Relaxed structures: Zr2ZnGa3

In Zr2ZnGa3, every Zr atom was replaced by Ti, Hf or Ta. Each began in the structure of Zr2ZnGa3, and the atoms and the lattice relaxed within its symmetry.

Zr2ZnGa3 (R-3m), relaxed in rev-vdW-DF2 (VASP):
{"group": "R-3m", "cell": {"a": 5.26, "c": 12.644}, "sites": [["Ga", "9d", 0, 0.5, 0.5], ["Zn", "3a", 0, 0, 0], ["Zr", "6c", 0, 0, 0.375]]}

Zr2ZnGa3 (R-3m), relaxed in vdW-DF2 (VASP):
{"group": "R-3m", "cell": {"a": 5.43, "c": 13.015}, "sites": [["Ga", "9d", 0, 0.5, 0.5], ["Zn", "3a", 0, 0, 0], ["Zr", "6c", 0, 0, 0.3747]]}

Ti2ZnGa3 (R-3m), relaxed in PBEsol (our DFT code):
{"group": "R-3m", "cell": {"a": 5.058, "c": 12.061}, "sites": [["Ga", "9d", 0, 0.5, 0.5], ["Ti", "6c", 0, 0, 0.3762], ["Zn", "3a", 0, 0, 0]]}

Ti2ZnGa3 (R-3m), relaxed in rev-vdW-DF2 (VASP):
{"group": "R-3m", "cell": {"a": 5.095, "c": 12.143}, "sites": [["Ga", "9d", 0, 0.5, 0.5], ["Ti", "6c", 0, 0, 0.3762], ["Zn", "3a", 0, 0, 0]]}

Ti2ZnGa3 (R-3m), relaxed in vdW-DF2 (VASP):
{"group": "R-3m", "cell": {"a": 5.263, "c": 12.494}, "sites": [["Ga", "9d", 0, 0.5, 0.5], ["Ti", "6c", 0, 0, 0.3763], ["Zn", "3a", 0, 0, 0]]}

Ti2ZnGa3 (R-3m), relaxed in r2SCAN+SOC (our DFT code):
{"group": "R-3m", "cell": {"a": 5.083, "c": 12.118}, "sites": [["Ga", "9d", 0, 0.5, 0.5], ["Ti", "6c", 0, 0, 0.3763], ["Zn", "3a", 0, 0, 0]]}

Hf2ZnGa3 (R-3m), relaxed in PBEsol (our DFT code):
{"group": "R-3m", "cell": {"a": 5.189, "c": 12.463}, "sites": [["Ga", "9d", 0, 0.5, 0.5], ["Hf", "6c", 0, 0, 0.3748], ["Zn", "3a", 0, 0, 0]]}

Hf2ZnGa3 (R-3m), relaxed in rev-vdW-DF2 (VASP):
{"group": "R-3m", "cell": {"a": 5.222, "c": 12.539}, "sites": [["Ga", "9d", 0, 0.5, 0.5], ["Hf", "6c", 0, 0, 0.3747], ["Zn", "3a", 0, 0, 0]]}

Hf2ZnGa3 (R-3m), relaxed in vdW-DF2 (VASP):
{"group": "R-3m", "cell": {"a": 5.393, "c": 12.903}, "sites": [["Ga", "9d", 0, 0.5, 0.5], ["Hf", "6c", 0, 0, 0.3744], ["Zn", "3a", 0, 0, 0]]}

Hf2ZnGa3 (R-3m), relaxed in r2SCAN+SOC (our DFT code):
{"group": "R-3m", "cell": {"a": 5.213, "c": 12.523}, "sites": [["Ga", "9d", 0, 0.5, 0.5], ["Hf", "6c", 0, 0, 0.3749], ["Zn", "3a", 0, 0, 0]]}

Ta2ZnGa3 (R-3m), relaxed in PBEsol (our DFT code):
{"group": "R-3m", "cell": {"a": 5.063, "c": 12.032}, "sites": [["Ga", "9d", 0, 0.5, 0.5], ["Ta", "6c", 0, 0, 0.3753], ["Zn", "3a", 0, 0, 0]]}

Ta2ZnGa3 (R-3m), relaxed in rev-vdW-DF2 (VASP):
{"group": "R-3m", "cell": {"a": 5.098, "c": 12.108}, "sites": [["Ga", "9d", 0, 0.5, 0.5], ["Ta", "6c", 0, 0, 0.3753], ["Zn", "3a", 0, 0, 0]]}

Ta2ZnGa3 (R-3m), relaxed in vdW-DF2 (VASP):
{"group": "R-3m", "cell": {"a": 5.264, "c": 12.432}, "sites": [["Ga", "9d", 0, 0.5, 0.5], ["Ta", "6c", 0, 0, 0.3749], ["Zn", "3a", 0, 0, 0]]}

Ta2ZnGa3 (R-3m), relaxed in r2SCAN+SOC (our DFT code):
{"group": "R-3m", "cell": {"a": 5.08, "c": 12.078}, "sites": [["Ga", "9d", 0, 0.5, 0.5], ["Ta", "6c", 0, 0, 0.3754], ["Zn", "3a", 0, 0, 0]]}

Ti2ZnGa3 (R-3m), held on the lattice of Zr2ZnGa3, relaxed in r2SCAN (our DFT code):
{"group": "R-3m", "cell": {"a": 5.257, "c": 12.646}, "sites": [["Ga", "9d", 0, 0.5, 0.5], ["Ti", "6c", 0, 0, 0.3765], ["Zn", "3a", 0, 0, 0]]}

Ti2ZnGa3 (R-3m), held on the lattice of Zr2ZnGa3, relaxed in PBEsol (our DFT code):
{"group": "R-3m", "cell": {"a": 5.221, "c": 12.556}, "sites": [["Ga", "9d", 0, 0.5, 0.5], ["Ti", "6c", 0, 0, 0.3762], ["Zn", "3a", 0, 0, 0]]}

Ti2ZnGa3 (R-3m), held on the lattice of Zr2ZnGa3, relaxed in rev-vdW-DF2 (VASP):
{"group": "R-3m", "cell": {"a": 5.26, "c": 12.644}, "sites": [["Ga", "9d", 0, 0.5, 0.5], ["Ti", "6c", 0, 0, 0.3762], ["Zn", "3a", 0, 0, 0]]}

Ti2ZnGa3 (R-3m), held on the lattice of Zr2ZnGa3, relaxed in vdW-DF2 (VASP):
{"group": "R-3m", "cell": {"a": 5.43, "c": 13.016}, "sites": [["Ga", "9d", 0, 0.5, 0.5], ["Ti", "6c", 0, 0, 0.3764], ["Zn", "3a", 0, 0, 0]]}

Ti2ZnGa3 (R-3m), held on the lattice of Zr2ZnGa3, relaxed in r2SCAN+SOC (our DFT code):
{"group": "R-3m", "cell": {"a": 5.257, "c": 12.645}, "sites": [["Ga", "9d", 0, 0.5, 0.5], ["Ti", "6c", 0, 0, 0.3765], ["Zn", "3a", 0, 0, 0]]}
